Relaxed structures from a DFT study of Ge on Se's site in free-standing monolayer GeSe (puckered)

They can include metastable forms and reference structures, such as a clean host or a free molecule. Learned potentials proposed many of the starting structures, and made any amorphous part.

A slab (Ge51Se49), relaxed in HSE06:
100
Lattice="18.9911 0 0 0 23.0254 0 0 0 19" pbc="T T F"
Ge 0.014 22.784 7.879
Se 1.953 21.183 8.033
Se 17.058 21.196 8.025
Ge 0.008 18.316 8.176
Ge 3.855 23 8.173
Ge 15.15 23.011 8.165
Ge 3.796 18.392 8.332
Ge 7.606 18.356 8.321
Ge 11.406 18.36 8.321
Ge 15.215 18.399 8.333
Se 5.73 21.254 8.318
Se 13.277 21.262 8.312
Ge 7.624 23 8.258
Ge 11.378 23.004 8.254
Ge 7.573 4.611 8.43
Ge 11.42 4.613 8.424
Ge 0.006 13.76 8.445
Se 9.503 21.255 8.375
Se 5.666 2.872 8.5
Se 9.497 2.896 8.456
Se 13.327 2.878 8.489
Ge 0.007 4.575 8.541
Ge 3.733 4.573 8.502
Ge 15.249 4.594 8.482
Ge 0.008 9.192 8.531
Ge 3.799 9.191 8.525
Ge 7.6 9.178 8.507
Ge 11.392 9.183 8.505
Ge 15.202 9.194 8.518
Ge 3.808 13.772 8.458
Ge 7.597 13.813 8.489
Ge 11.408 13.81 8.487
Ge 15.196 13.768 8.455
Se 1.919 16.633 8.453
Se 9.507 16.62 8.483
Se 17.085 16.635 8.453
Se 5.68 16.66 8.518
Se 13.333 16.668 8.522
Se 9.497 7.442 8.623
Se 5.697 7.457 8.626
Se 13.297 7.465 8.616
Se 1.909 12.042 8.612
Se 17.096 12.04 8.61
Se 5.714 12.061 8.629
Se 9.502 12.096 8.629
Se 13.29 12.057 8.626
Se 1.853 2.824 8.725
Se 17.129 2.85 8.688
Se 1.905 7.465 8.662
Se 17.098 7.467 8.654
Ge 0.005 0.535 10.276
Ge 1.799 20.884 10.491
Ge 17.224 20.896 10.479
Se 0.006 19.081 10.574
Se 3.842 0.351 10.666
Se 15.165 0.366 10.655
Se 7.616 0.505 10.724
Se 11.388 0.509 10.72
Se 7.594 18.987 10.749
Se 11.42 18.994 10.748
Se 3.715 19.128 10.756
Se 15.302 19.147 10.756
Ge 9.505 20.707 10.844
Ge 5.698 20.757 10.804
Ge 13.314 20.77 10.799
Ge 5.664 2.151 10.914
Ge 13.337 2.16 10.903
Ge 9.501 2.252 10.886
Se 3.806 5.126 10.944
Se 7.589 5.085 10.903
Se 11.408 5.088 10.898
Se 15.188 5.133 10.93
Se 0.006 14.406 10.88
Se 3.79 14.417 10.898
Se 7.595 14.444 10.931
Se 11.415 14.441 10.929
Se 15.216 14.414 10.894
Ge 1.897 16.146 10.935
Ge 17.107 16.145 10.934
Se 0 5.146 10.98
Se 0.006 9.772 10.984
Se 3.812 9.773 10.979
Se 7.608 9.765 10.961
Se 11.391 9.764 10.96
Se 15.19 9.769 10.974
Ge 5.684 16.163 10.989
Ge 9.506 16.177 10.965
Ge 13.325 16.16 10.991
Ge 1.931 1.979 11.121
Ge 17.071 2.008 11.082
Ge 5.703 6.839 11.073
Ge 9.499 6.804 11.064
Ge 13.293 6.846 11.063
Ge 1.909 6.861 11.112
Ge 17.085 6.866 11.105
Ge 1.909 11.502 11.078
Ge 5.714 11.499 11.085
Ge 9.5 11.499 11.082
Ge 13.288 11.495 11.082
Ge 17.092 11.499 11.076

A slab (Ge51Se49), relaxed in HSE06:
100
Lattice="18.9911 0 0 0 23.0254 0 0 0 19" pbc="T T F"
Ge 0.001 22.774 7.876
Se 1.944 21.18 8.018
Se 17.047 21.181 8.019
Ge 0 18.305 8.156
Ge 3.848 22.998 8.165
Ge 7.619 22.995 8.25
Ge 11.373 22.995 8.248
Ge 15.145 22.999 8.164
Ge 7.597 18.341 8.294
Ge 11.396 18.342 8.295
Ge 3.787 18.382 8.311
Ge 15.205 18.382 8.31
Se 5.722 21.25 8.3
Se 13.27 21.251 8.299
Ge 7.571 4.602 8.441
Ge 11.419 4.603 8.44
Ge 0 13.741 8.43
Ge 3.801 13.751 8.44
Ge 15.191 13.75 8.44
Se 1.913 16.621 8.429
Se 17.079 16.621 8.429
Se 9.496 21.247 8.358
Se 5.665 2.864 8.506
Se 9.495 2.887 8.464
Se 13.326 2.865 8.504
Ge 3.737 4.573 8.508
Ge 15.253 4.575 8.506
Ge 0 9.175 8.538
Ge 3.794 9.176 8.529
Ge 7.599 9.164 8.513
Ge 11.391 9.164 8.513
Ge 15.197 9.176 8.528
Ge 7.59 13.791 8.471
Ge 11.402 13.79 8.471
Se 5.669 16.648 8.495
Se 9.496 16.603 8.457
Se 13.323 16.648 8.495
Ge 0.001 4.565 8.556
Se 5.695 7.445 8.635
Se 9.495 7.426 8.636
Se 13.296 7.445 8.634
Se 1.902 12.023 8.605
Se 5.707 12.04 8.619
Se 13.285 12.039 8.618
Se 17.09 12.023 8.605
Se 9.496 12.075 8.619
Se 1.857 2.826 8.718
Se 17.133 2.828 8.714
Se 1.899 7.45 8.672
Se 17.092 7.45 8.671
Ge 0.002 0.508 10.275
Ge 1.786 20.872 10.473
Ge 17.206 20.871 10.474
Se 0 19.064 10.556
Se 3.835 0.337 10.659
Se 15.157 0.339 10.658
Se 7.61 0.486 10.719
Se 11.381 0.486 10.718
Se 7.584 18.972 10.722
Se 11.408 18.973 10.723
Se 3.706 19.117 10.736
Se 15.286 19.118 10.735
Ge 5.689 20.744 10.784
Ge 9.496 20.689 10.824
Ge 13.303 20.746 10.783
Ge 5.66 2.133 10.916
Ge 13.331 2.133 10.914
Ge 9.496 2.231 10.891
Se 7.586 5.073 10.916
Se 11.405 5.073 10.915
Se 0 14.398 10.861
Se 3.783 14.406 10.877
Se 7.586 14.431 10.909
Se 11.406 14.43 10.909
Se 15.209 14.406 10.876
Ge 1.891 16.137 10.912
Ge 17.1 16.137 10.912
Ge 9.496 16.165 10.94
Se 0 5.133 10.997
Se 3.804 5.116 10.954
Se 15.186 5.116 10.952
Se 0 9.765 10.988
Se 3.807 9.764 10.98
Se 7.604 9.757 10.964
Se 11.387 9.758 10.964
Se 15.185 9.764 10.98
Ge 5.676 16.151 10.965
Ge 13.316 16.151 10.966
Ge 1.924 1.968 11.107
Ge 17.069 1.969 11.102
Ge 5.7 6.829 11.083
Ge 9.496 6.791 11.078
Ge 13.29 6.83 11.082
Ge 1.907 6.85 11.124
Ge 17.084 6.851 11.123
Ge 1.904 11.494 11.073
Ge 5.708 11.491 11.078
Ge 9.495 11.493 11.076
Ge 13.283 11.491 11.078
Ge 17.087 11.494 11.073

A slab (Ge51Se49, charge -1, net moment 1 μB), relaxed in HSE06:
100
Lattice="18.9911 0 0 0 23.0254 0 0 0 19" pbc="T T F"
Ge 0 22.818 7.986
Se 1.958 21.166 8.07
Se 17.033 21.166 8.07
Ge 7.606 18.285 8.191
Ge 11.386 18.285 8.191
Ge 0 18.396 8.173
Ge 3.852 22.944 8.158
Ge 15.14 22.945 8.158
Ge 7.616 22.951 8.191
Ge 11.375 22.951 8.191
Ge 7.566 4.58 8.338
Ge 11.425 4.58 8.338
Ge 0 13.773 8.334
Ge 3.784 13.772 8.334
Ge 7.582 13.782 8.35
Ge 11.41 13.782 8.349
Ge 15.207 13.771 8.334
Se 9.496 16.535 8.326
Ge 3.811 18.399 8.263
Ge 15.181 18.398 8.262
Se 5.743 21.203 8.259
Se 9.496 21.213 8.294
Se 13.248 21.204 8.258
Se 5.679 2.841 8.428
Se 13.313 2.841 8.428
Se 9.496 2.877 8.388
Ge 0 4.474 8.441
Ge 3.734 4.534 8.383
Ge 15.258 4.534 8.383
Ge 0 9.159 8.415
Ge 3.778 9.169 8.407
Ge 7.591 9.184 8.393
Ge 11.4 9.184 8.392
Ge 15.213 9.169 8.407
Se 5.689 16.596 8.352
Se 13.303 16.596 8.353
Se 1.897 16.671 8.357
Se 17.095 16.671 8.357
Se 1.891 7.435 8.548
Se 17.101 7.435 8.548
Se 5.692 7.461 8.515
Se 9.496 7.455 8.513
Se 13.299 7.461 8.515
Se 1.89 12.041 8.489
Se 5.677 12.044 8.482
Se 13.314 12.043 8.481
Se 17.101 12.041 8.489
Se 9.496 12.06 8.471
Se 1.895 2.782 8.609
Se 17.097 2.781 8.611
Ge 0.001 0.314 10.436
Ge 1.766 20.921 10.542
Ge 17.221 20.918 10.543
Se 3.862 0.329 10.642
Se 15.129 0.33 10.641
Se 7.612 18.886 10.627
Se 11.38 18.887 10.627
Se -0.001 19.09 10.587
Se 7.62 0.476 10.652
Se 11.371 0.477 10.652
Se 3.78 19.016 10.68
Se 15.211 19.016 10.679
Ge 5.706 20.646 10.734
Ge 9.496 20.61 10.746
Ge 13.285 20.647 10.733
Ge 5.668 2.125 10.846
Ge 13.323 2.126 10.845
Ge 9.496 2.216 10.816
Se 3.806 5.116 10.831
Se 7.589 5.105 10.802
Se 11.403 5.105 10.802
Se 15.185 5.117 10.831
Se 7.596 9.782 10.838
Se 11.395 9.781 10.838
Se 0 14.415 10.762
Se 3.776 14.416 10.768
Se 7.579 14.383 10.787
Se 11.413 14.383 10.786
Se 15.215 14.415 10.768
Ge 5.684 16.149 10.823
Ge 9.496 16.105 10.809
Ge 13.308 16.147 10.823
Ge 1.894 16.16 10.821
Ge 17.097 16.159 10.821
Se 0 5.098 10.88
Se 0 9.766 10.862
Se 3.793 9.766 10.855
Se 15.199 9.766 10.855
Ge 1.896 11.497 10.949
Ge 5.69 11.502 10.938
Ge 9.496 11.518 10.926
Ge 13.302 11.502 10.938
Ge 17.096 11.497 10.949
Ge 1.886 1.934 11.013
Ge 17.107 1.932 11.014
Ge 1.895 6.821 10.998
Ge 5.687 6.839 10.958
Ge 9.496 6.821 10.952
Ge 13.305 6.84 10.958
Ge 17.096 6.821 10.998

A slab (Ge51Se49, charge -1, net moment 1 μB), relaxed in HSE06:
100
Lattice="18.9911 0 0 0 23.0254 0 0 0 19" pbc="T T F"
Ge 0 22.842 7.988
Se 1.957 21.187 8.064
Se 17.035 21.188 8.064
Ge 7.605 18.302 8.178
Ge 11.387 18.302 8.178
Ge 0 18.413 8.163
Ge 3.854 22.958 8.152
Ge 7.618 22.96 8.186
Ge 11.374 22.96 8.186
Ge 15.137 22.958 8.152
Ge 7.567 4.588 8.322
Ge 11.424 4.588 8.322
Ge 0 13.788 8.306
Ge 3.784 13.785 8.304
Ge 7.581 13.797 8.318
Ge 11.41 13.797 8.318
Ge 15.208 13.785 8.304
Se 5.688 16.612 8.332
Se 9.496 16.551 8.302
Se 13.304 16.612 8.332
Se 1.895 16.687 8.342
Se 17.096 16.687 8.342
Ge 3.81 18.415 8.25
Ge 15.182 18.415 8.25
Se 5.745 21.215 8.253
Se 9.496 21.221 8.292
Se 13.247 21.215 8.253
Se 5.679 2.848 8.417
Se 13.313 2.848 8.417
Se 9.496 2.885 8.377
Ge 0.001 4.477 8.425
Ge 3.731 4.537 8.366
Ge 15.26 4.537 8.366
Ge 0 9.167 8.382
Ge 3.778 9.177 8.375
Ge 7.591 9.19 8.358
Ge 11.4 9.19 8.358
Ge 15.214 9.177 8.375
Se 5.676 12.057 8.447
Se 9.496 12.074 8.436
Se 13.315 12.057 8.447
Se 1.89 7.443 8.52
Se 17.101 7.443 8.52
Se 5.691 7.468 8.486
Se 9.496 7.461 8.485
Se 13.3 7.468 8.486
Se 1.889 12.053 8.455
Se 17.102 12.053 8.455
Se 1.893 2.783 8.605
Se 17.098 2.784 8.603
Ge 0 0.323 10.442
Ge 1.769 20.935 10.536
Ge 17.223 20.935 10.537
Se 3.862 0.342 10.637
Se 15.129 0.343 10.637
Se 7.62 0.489 10.646
Se 11.371 0.489 10.646
Se 7.612 18.891 10.617
Se 11.38 18.891 10.617
Se 0 19.106 10.579
Se 0 14.42 10.737
Se 3.776 14.421 10.739
Se 15.216 14.421 10.739
Se 3.781 19.024 10.668
Se 15.211 19.024 10.668
Ge 9.496 20.612 10.743
Ge 5.707 20.652 10.727
Ge 13.285 20.653 10.726
Ge 5.668 2.14 10.836
Ge 13.323 2.14 10.836
Ge 9.496 2.229 10.806
Se 3.806 5.132 10.811
Se 7.589 5.121 10.783
Se 11.403 5.121 10.783
Se 15.185 5.132 10.811
Se 0 9.779 10.828
Se 3.793 9.779 10.821
Se 7.597 9.793 10.801
Se 11.395 9.793 10.801
Se 15.199 9.779 10.821
Se 7.579 14.392 10.756
Se 11.412 14.392 10.756
Ge 9.496 16.114 10.783
Ge 1.894 16.164 10.803
Ge 5.683 16.155 10.801
Ge 13.309 16.155 10.801
Ge 17.097 16.164 10.803
Se 0 5.114 10.86
Ge 9.496 6.838 10.926
Ge 5.686 6.856 10.932
Ge 13.305 6.856 10.932
Ge 1.895 11.51 10.915
Ge 5.69 11.514 10.903
Ge 9.496 11.53 10.89
Ge 13.301 11.514 10.903
Ge 17.096 11.51 10.915
Ge 1.885 1.945 11.012
Ge 17.107 1.946 11.01
Ge 1.895 6.838 10.971
Ge 17.096 6.838 10.971

A slab (Ge51Se49, charge -2), relaxed in HSE06:
100
Lattice="18.9911 0 0 0 23.0254 0 0 0 19" pbc="T T F"
Ge 0.001 22.827 7.867
Ge 7.614 18.217 8.348
Ge 11.377 18.217 8.347
Ge 3.843 22.873 8.373
Ge 7.597 22.907 8.378
Ge 11.396 22.906 8.378
Ge 15.149 22.872 8.373
Ge 3.733 4.53 8.522
Ge 15.259 4.531 8.521
Ge 7.574 4.599 8.478
Ge 11.417 4.599 8.478
Ge 7.579 9.239 8.547
Ge 11.413 9.24 8.547
Ge 0.001 13.831 8.547
Ge 3.766 13.82 8.53
Ge 7.573 13.782 8.51
Ge 11.418 13.782 8.51
Ge 15.226 13.82 8.53
Se 5.707 16.534 8.478
Se 9.495 16.462 8.471
Se 13.285 16.533 8.476
Ge 3.822 18.412 8.503
Ge 15.17 18.411 8.503
Ge 0 18.517 8.517
Se 13.24 21.149 8.491
Se 1.945 21.162 8.464
Se 5.753 21.15 8.49
Se 9.496 21.197 8.481
Se 17.048 21.162 8.466
Se 5.692 2.864 8.585
Se 9.496 2.893 8.55
Se 13.299 2.864 8.584
Ge 0.001 4.447 8.574
Se 9.496 7.523 8.641
Ge 0.001 9.184 8.578
Ge 3.765 9.196 8.564
Ge 15.227 9.197 8.563
Se 9.496 12.033 8.584
Se 5.638 12.064 8.626
Se 13.354 12.065 8.625
Se 1.867 16.725 8.589
Se 17.125 16.725 8.588
Se 1.906 2.768 8.747
Se 17.086 2.768 8.746
Se 1.882 7.454 8.691
Se 5.683 7.495 8.654
Se 13.309 7.495 8.653
Se 17.11 7.454 8.691
Se 1.878 12.078 8.668
Se 17.114 12.079 8.668
Ge 0.001 0.248 10.33
Se 3.897 0.367 10.83
Se 15.095 0.367 10.83
Se 7.621 0.496 10.824
Se 11.372 0.496 10.824
Se 7.647 18.814 10.788
Se 11.345 18.813 10.788
Se 7.598 5.159 10.934
Se 11.395 5.16 10.933
Se 7.574 14.329 10.944
Se 11.418 14.329 10.943
Se 3.866 18.874 10.912
Se 15.125 18.869 10.913
Ge 9.496 20.547 10.92
Ge 5.682 2.164 11.009
Ge 9.496 2.222 10.978
Ge 13.31 2.164 11.008
Se 0 5.097 11.01
Se 3.805 5.132 10.966
Se 15.187 5.132 10.965
Se 0 9.781 11.026
Se 3.78 9.779 11.01
Se 7.583 9.815 10.99
Se 11.409 9.815 10.989
Se 15.212 9.78 11.009
Ge 9.496 11.562 11.039
Se 0.001 14.438 10.974
Se 3.773 14.444 10.962
Se 15.219 14.445 10.962
Ge 9.496 16.028 10.959
Ge 1.897 16.197 11.035
Ge 5.684 16.178 10.956
Ge 13.308 16.179 10.954
Ge 17.095 16.198 11.034
Se 0 19.127 10.954
Ge 5.717 20.528 10.96
Ge 13.275 20.526 10.96
Ge 1.612 21.102 10.964
Ge 17.383 21.105 10.966
Ge 1.827 1.865 11.125
Ge 17.165 1.866 11.123
Ge 1.887 6.823 11.133
Ge 17.105 6.823 11.132
Ge 5.678 6.868 11.09
Ge 9.496 6.883 11.074
Ge 13.314 6.869 11.09
Ge 1.891 11.516 11.115
Ge 5.673 11.53 11.078
Ge 13.319 11.531 11.078
Ge 17.101 11.517 11.115

A slab (Ge51Se49, charge -1, net moment 1 μB), relaxed in HSE06:
100
Lattice="18.9911 0 0 0 23.0254 0 0 0 19" pbc="T T F"
Ge 0.001 22.827 7.982
Se 1.957 21.173 8.066
Se 17.035 21.173 8.066
Ge 7.607 18.281 8.182
Ge 11.385 18.281 8.182
Ge 0 18.402 8.17
Ge 3.855 22.946 8.154
Ge 15.137 22.946 8.154
Ge 7.617 22.953 8.187
Ge 11.375 22.953 8.187
Ge 7.567 4.584 8.342
Ge 11.425 4.584 8.342
Ge 0 13.771 8.329
Ge 3.783 13.77 8.33
Ge 7.581 13.779 8.344
Ge 11.411 13.779 8.345
Ge 15.209 13.77 8.33
Se 9.496 16.53 8.318
Se 5.69 16.594 8.344
Se 13.302 16.594 8.344
Ge 3.813 18.398 8.252
Ge 15.179 18.398 8.253
Se 5.746 21.205 8.253
Se 9.496 21.214 8.288
Se 13.246 21.205 8.253
Se 5.679 2.844 8.43
Se 13.312 2.843 8.43
Se 9.496 2.88 8.39
Ge 0 4.472 8.444
Ge 3.731 4.532 8.384
Ge 15.26 4.532 8.384
Ge 0 9.157 8.417
Ge 3.777 9.167 8.409
Ge 7.59 9.183 8.395
Ge 11.401 9.183 8.395
Ge 15.215 9.167 8.409
Se 1.895 16.674 8.351
Se 17.097 16.674 8.351
Se 5.692 7.459 8.517
Se 9.496 7.456 8.516
Se 13.3 7.459 8.517
Se 1.89 12.039 8.487
Se 5.675 12.041 8.479
Se 13.317 12.041 8.48
Se 17.102 12.039 8.487
Se 9.496 12.057 8.469
Se 1.893 2.778 8.615
Se 17.099 2.778 8.614
Se 1.89 7.433 8.551
Se 17.102 7.433 8.551
Ge 0 0.31 10.435
Ge 1.766 20.924 10.538
Ge 17.227 20.925 10.538
Se 3.865 0.328 10.639
Se 15.127 0.328 10.639
Se 7.621 0.476 10.648
Se 11.371 0.475 10.648
Se 7.613 18.881 10.618
Se 11.379 18.881 10.618
Se 0.001 19.094 10.585
Se 3.78 19.016 10.669
Se 15.212 19.016 10.669
Ge 5.707 20.642 10.726
Ge 9.496 20.605 10.739
Ge 13.285 20.642 10.726
Ge 5.67 2.125 10.846
Ge 13.322 2.125 10.846
Ge 9.496 2.215 10.816
Se 3.805 5.115 10.832
Se 7.589 5.107 10.806
Se 11.403 5.107 10.806
Se 15.187 5.115 10.832
Se 7.596 9.784 10.84
Se 11.396 9.784 10.84
Se 0 14.418 10.757
Se 3.776 14.417 10.763
Se 7.579 14.382 10.78
Se 11.413 14.382 10.781
Se 15.216 14.417 10.763
Ge 5.684 16.148 10.815
Ge 9.496 16.104 10.801
Ge 13.308 16.148 10.815
Ge 1.894 16.162 10.814
Ge 17.098 16.162 10.815
Se 0 5.096 10.883
Se 0 9.769 10.863
Se 3.792 9.768 10.856
Se 15.2 9.768 10.856
Ge 1.895 11.5 10.949
Ge 5.688 11.505 10.937
Ge 9.496 11.521 10.926
Ge 13.303 11.505 10.938
Ge 17.097 11.5 10.949
Ge 1.886 1.928 11.018
Ge 17.106 1.928 11.018
Ge 1.895 6.819 11.001
Ge 5.684 6.84 10.961
Ge 9.496 6.824 10.955
Ge 13.307 6.839 10.961
Ge 17.097 6.819 11.001

A slab (Ge51Se49, charge +2), relaxed in rev-vdW-DF2:
100
Lattice="19.7983 0 0 0 21.4263 0 0 0 19" pbc="T T F"
Ge 19.726 21.277 7.721
Se 17.803 2.726 7.896
Se 17.777 19.618 8.011
Ge 15.813 0.044 8.063
Se 13.854 2.613 8.099
Ge 11.868 0.085 8.249
Ge 15.789 4.449 8.16
Se 13.864 6.868 8.225
Se 17.821 6.913 8.22
Se 17.819 11.15 8.247
Se 2.034 15.383 8.239
Se 17.823 15.382 8.192
Ge 0.027 17.112 8.188
Ge 15.833 17.145 8.238
Se 2.002 19.709 8.153
Se 13.864 19.739 8.171
Se 9.891 2.592 8.277
Ge 0.023 4.387 8.264
Ge 11.866 4.358 8.262
Se 5.86 6.753 8.313
Se 1.983 6.902 8.318
Se 9.893 6.85 8.276
Ge 0.008 8.678 8.337
Ge 15.841 8.67 8.277
Se 2.012 11.134 8.291
Se 5.976 11.12 8.338
Se 9.872 11.094 8.309
Se 13.809 11.158 8.251
Ge 0.016 12.898 8.315
Ge 11.849 12.904 8.336
Ge 15.821 12.904 8.307
Se 5.946 15.447 8.317
Se 13.831 15.411 8.267
Se 9.875 15.468 8.313
Ge 3.967 17.193 8.336
Ge 11.867 17.202 8.313
Se 9.884 19.742 8.269
Se 5.906 19.769 8.316
Ge 3.966 0.124 8.393
Ge 7.925 0.083 8.355
Se 5.913 2.633 8.41
Ge 7.938 4.372 8.393
Ge 3.942 8.63 8.387
Ge 7.904 8.569 8.379
Ge 11.876 8.628 8.361
Ge 3.986 12.891 8.362
Ge 7.914 12.89 8.4
Ge 7.918 17.236 8.362
Ge 4.016 4.4 8.526
Se 1.715 2.366 8.752
Ge 0.29 0.637 10.233
Ge 17.888 2.149 10.291
Ge 17.881 19.355 10.542
Se 15.954 0.516 10.587
Ge 13.898 2.251 10.615
Se 15.95 4.608 10.721
Ge 13.925 6.413 10.727
Ge 17.792 6.527 10.739
Ge 17.82 15.046 10.736
Se 19.78 17.543 10.696
Ge 1.9 19.367 10.676
Ge 13.899 19.387 10.704
Se 11.949 0.462 10.772
Ge 9.941 2.21 10.796
Se 11.95 4.695 10.806
Se 19.692 4.758 10.772
Ge 1.921 6.515 10.835
Ge 9.943 6.48 10.805
Se 15.816 9.032 10.8
Ge 9.915 10.71 10.835
Ge 1.971 10.783 10.825
Ge 13.864 10.786 10.782
Ge 17.799 10.792 10.78
Se -0.001 13.286 10.83
Se 15.824 13.286 10.826
Ge 1.992 15.039 10.78
Ge 13.842 15.037 10.795
Ge 5.943 15.065 10.846
Ge 9.891 15.071 10.842
Se 11.941 17.631 10.827
Se 15.92 17.631 10.755
Ge 5.938 19.352 10.832
Ge 9.927 19.368 10.796
Se 7.949 0.44 10.886
Ge 5.982 2.19 10.93
Se 7.959 4.739 10.916
Ge 5.961 6.504 10.861
Se 7.916 8.93 10.895
Se 3.953 9 10.909
Se 11.905 8.974 10.885
Se 19.781 9.031 10.862
Ge 5.942 10.734 10.863
Se 3.974 13.286 10.881
Se 7.926 13.314 10.914
Se 11.858 13.283 10.857
Se 3.883 17.626 10.854
Se 7.931 17.603 10.883
Se 4.001 0.387 10.96
Se 3.938 4.765 11
Ge 2.112 2.153 11.279

A slab (Ge51Se49, charge +1, net moment 1 μB), relaxed in rev-vdW-DF2:
100
Lattice="19.7983 0 0 0 21.4263 0 0 0 19" pbc="T T F"
Ge -0.002 21.239 7.749
Se 2.045 19.638 7.991
Se 17.792 19.645 7.961
Ge 15.817 0.084 8.138
Se 17.808 2.678 8.129
Ge 0.023 17.1 8.114
Se 13.863 2.596 8.163
Ge 15.819 4.41 8.247
Se 2.019 15.373 8.182
Se 17.812 15.379 8.165
Ge 15.853 17.163 8.234
Se 5.942 19.733 8.24
Se 9.899 19.73 8.234
Se 13.867 19.748 8.159
Ge 3.996 0.074 8.301
Ge 7.934 0.063 8.316
Ge 11.875 0.08 8.256
Se 9.882 2.594 8.256
Ge 11.868 4.348 8.295
Se 5.895 6.794 8.317
Se 9.882 6.827 8.284
Se 1.989 6.868 8.337
Se 13.846 6.874 8.252
Se 17.815 6.885 8.279
Ge 15.833 8.646 8.317
Se 2.003 11.122 8.281
Se 5.972 11.123 8.314
Se 9.889 11.131 8.301
Se 13.821 11.137 8.263
Se 17.819 11.126 8.253
Ge 0.013 12.878 8.299
Ge 3.985 12.879 8.33
Ge 11.861 12.905 8.336
Ge 15.826 12.88 8.301
Se 5.96 15.422 8.264
Se 9.909 15.442 8.266
Se 13.867 15.426 8.258
Ge 3.973 17.165 8.272
Ge 7.935 17.198 8.311
Ge 11.89 17.197 8.291
Se 5.888 2.588 8.359
Ge 0.005 4.361 8.365
Ge 7.903 4.352 8.381
Ge 0.007 8.634 8.361
Ge 3.948 8.611 8.388
Ge 7.891 8.568 8.357
Ge 11.862 8.613 8.355
Ge 7.921 12.903 8.372
Ge 3.886 4.266 8.504
Se 1.798 2.423 8.728
Ge 0.211 0.555 10.246
Ge 1.89 19.404 10.501
Ge 17.935 19.403 10.466
Ge 17.899 2.119 10.566
Se -0.002 17.563 10.613
Se 15.907 0.439 10.665
Ge 13.901 2.2 10.676
Ge 1.993 15.05 10.723
Ge 17.825 15.052 10.705
Se 15.955 17.671 10.748
Ge 13.916 19.39 10.687
Se 7.939 0.416 10.843
Se 11.919 0.439 10.779
Ge 9.923 2.195 10.772
Se 11.911 4.684 10.827
Se 15.857 4.675 10.79
Ge 9.916 6.449 10.807
Ge 13.886 6.444 10.767
Ge 5.935 6.473 10.849
Ge 17.782 6.501 10.803
Se 15.818 9.024 10.837
Ge 5.951 10.747 10.838
Ge 9.897 10.735 10.823
Ge 1.979 10.775 10.813
Ge 13.846 10.771 10.79
Ge 17.806 10.777 10.784
Se 0.001 13.293 10.808
Se 3.967 13.298 10.843
Se 15.841 13.287 10.816
Ge 5.94 15.077 10.79
Ge 9.904 15.08 10.796
Ge 13.867 15.052 10.78
Se 3.886 17.619 10.784
Se 7.938 17.57 10.828
Se 11.94 17.612 10.802
Ge 5.934 19.318 10.761
Ge 9.93 19.343 10.755
Se 4.002 0.307 10.867
Ge 5.95 2.133 10.871
Se 7.928 4.699 10.899
Se 19.716 4.738 10.869
Ge 1.94 6.48 10.857
Se 3.962 9.008 10.905
Se 7.917 8.963 10.875
Se 11.875 8.989 10.874
Se 19.793 9.021 10.877
Se 7.928 13.326 10.885
Se 11.887 13.306 10.854
Se 3.947 4.729 10.965
Ge 2.063 2.013 11.251

A slab (Ge51Se49), relaxed in rev-vdW-DF2:
100
Lattice="19.7983 0 0 0 21.4263 0 0 0 19" pbc="T T F"
Ge 0.001 21.221 7.903
Se 2.019 19.64 7.998
Se 17.78 19.64 7.997
Ge 0 17.084 8.142
Se 2 15.364 8.224
Se 17.798 15.364 8.224
Ge 4.005 0.076 8.303
Ge 15.794 0.077 8.303
Se 9.898 2.585 8.335
Se 1.989 11.108 8.345
Se 17.81 11.108 8.345
Se 5.928 15.421 8.311
Se 9.9 15.416 8.3
Se 13.87 15.421 8.312
Ge 3.953 17.16 8.32
Ge 15.846 17.16 8.319
Se 5.944 19.724 8.259
Se 9.899 19.716 8.295
Se 13.855 19.725 8.258
Ge 7.928 0.055 8.365
Ge 11.87 0.056 8.364
Se 5.906 2.566 8.358
Se 13.892 2.567 8.356
Ge 7.904 4.328 8.435
Ge 11.893 4.328 8.434
Se 5.94 6.843 8.387
Se 9.899 6.808 8.387
Se 13.857 6.843 8.386
Se 1.988 6.856 8.42
Se 17.81 6.856 8.419
Ge 3.962 8.609 8.447
Ge 7.921 8.582 8.432
Ge 11.877 8.583 8.432
Ge 15.836 8.609 8.446
Se 5.97 11.121 8.361
Se 13.828 11.121 8.361
Se 9.899 11.152 8.368
Ge 0 12.86 8.363
Ge 3.977 12.862 8.376
Ge 7.928 12.907 8.411
Ge 11.87 12.906 8.411
Ge 15.821 12.861 8.376
Ge 7.921 17.177 8.352
Ge 11.878 17.178 8.352
Ge 0 4.335 8.521
Ge 3.9 4.31 8.478
Ge 15.897 4.312 8.476
Ge 0 8.604 8.459
Se 1.93 2.558 8.611
Se 17.867 2.56 8.607
Ge 0 0.447 10.384
Ge 1.841 19.439 10.491
Ge 17.959 19.439 10.49
Se 0 17.572 10.635
Se 3.971 0.301 10.84
Se 15.828 0.303 10.84
Ge 9.899 2.174 10.85
Ge 1.983 15.053 10.761
Ge 5.923 15.075 10.832
Ge 9.9 15.083 10.83
Ge 13.876 15.074 10.833
Ge 17.815 15.053 10.761
Se 3.858 17.639 10.831
Se 15.941 17.641 10.829
Ge 5.898 19.324 10.786
Ge 9.899 19.312 10.813
Ge 13.901 19.325 10.785
Se 7.916 0.403 10.886
Se 11.882 0.404 10.885
Ge 5.913 2.119 10.866
Ge 13.885 2.121 10.864
Ge 9.899 6.414 10.904
Ge 1.986 6.467 10.945
Ge 5.927 6.452 10.911
Ge 13.87 6.453 10.91
Ge 17.812 6.468 10.944
Se 7.934 8.996 10.945
Se 11.864 8.996 10.945
Ge 1.987 10.766 10.873
Ge 5.961 10.76 10.883
Ge 9.899 10.756 10.888
Ge 13.837 10.759 10.883
Ge 17.811 10.766 10.873
Se 0 13.294 10.867
Se 3.954 13.296 10.886
Se 7.91 13.328 10.924
Se 11.888 13.328 10.924
Se 15.844 13.295 10.886
Se 7.906 17.561 10.862
Se 11.893 17.562 10.862
Se 0 4.729 11.015
Se 3.973 4.71 10.971
Se 7.908 4.664 10.954
Se 11.89 4.664 10.953
Se 15.824 4.71 10.97
Se 0 9.015 10.97
Se 3.976 9.016 10.961
Se 15.823 9.015 10.961
Ge 1.963 1.979 11.097
Ge 17.836 1.982 11.093
